Relaxed surfaces of SSnLa2 (R-3m)

Miller indices refer to the conventional cell with roughly a = 4.3 Å, c = 22.1 Å. A slab's termination, or an adsorbate's site, needn't be the most stable one. Unless it was free, the lattice is the bulk crystal's, which may come from another functional.

A (10-14) slab (10 La, 5 S and 5 Sn atoms), relaxed in r2SCAN+rVV10:
20
Lattice="4.4072 0 0 0 8.8164 0 0 0 28.254" pbc="T T F"
Sn 2.204 2.073 7.693
La 0 4.442 7.917
S 2.204 6.549 7.965
La 0 8.606 8.06
La 2.204 2.069 11.044
Sn 0 4.349 11.019
La 2.204 6.658 10.959
S 0 8.769 10.972
La 0 0.11 14.046
S 2.204 2.203 14.127
Sn 2.204 6.611 14.127
La 0 4.296 14.208
Sn 0 0.057 17.235
La 2.204 2.338 17.21
S 0 4.454 17.282
La 2.204 6.565 17.295
La 0 4.617 20.194
S 2.204 6.674 20.289
La 0 8.781 20.337
Sn 2.204 2.334 20.561

A (10-17) slab (28 La, 14 S and 14 Sn atoms), relaxed in r2SCAN+rVV10:
56
Lattice="8.8143 0 0 -2.2036 11.4518 0 0 0 32.4363" pbc="T T F"
S 6.607 11.092 7.995
La -0.148 9.263 8.418
La 4.556 9.252 8.42
Sn 2.195 7.063 8.838
Sn 6.619 6.956 8.866
La 0.018 4.929 9.828
La 4.39 4.945 9.834
S 2.226 2.997 10.302
S 6.586 3.001 10.297
La -0.006 0.895 10.566
La 4.411 1.003 10.886
Sn 0.014 10.18 11.397
Sn 4.39 10.17 11.394
La 2.199 7.969 12.062
La 6.614 7.96 12.078
S 0.002 5.904 12.588
S 4.404 5.906 12.585
La 6.626 3.868 13.149
La 2.188 3.866 13.163
Sn -0.002 1.643 13.789
Sn 4.409 1.674 13.881
La -0.001 10.929 14.528
La 4.409 10.929 14.528
S 2.202 8.881 14.986
S 6.612 8.88 14.969
La 0.001 6.873 15.535
La 4.406 6.851 15.478
Sn 2.208 4.663 16.222
Sn 6.607 4.663 16.214
La -0.001 2.452 16.901
La 4.409 2.475 16.958
S 2.203 0.445 17.468
S 6.612 0.444 17.451
La 2.202 9.848 17.908
La 6.612 9.848 17.908
Sn 0.002 7.682 18.647
Sn 4.405 7.651 18.555
La 2.188 5.457 19.287
La 6.627 5.459 19.273
S -0.002 3.421 19.848
S 4.41 3.419 19.851
La 2.201 1.365 20.358
La 6.615 1.356 20.374
Sn 2.221 10.607 21.042
Sn 6.596 10.597 21.039
La 4.403 8.323 21.55
La 0.006 8.431 21.87
S 2.229 6.324 22.139
S 6.588 6.328 22.135
La -0.018 4.396 22.608
La 4.425 4.381 22.603
Sn 6.619 2.262 23.599
Sn 2.195 2.369 23.57
La 0.148 0.062 24.018
La 4.258 0.073 24.017
S 0.004 9.685 24.441
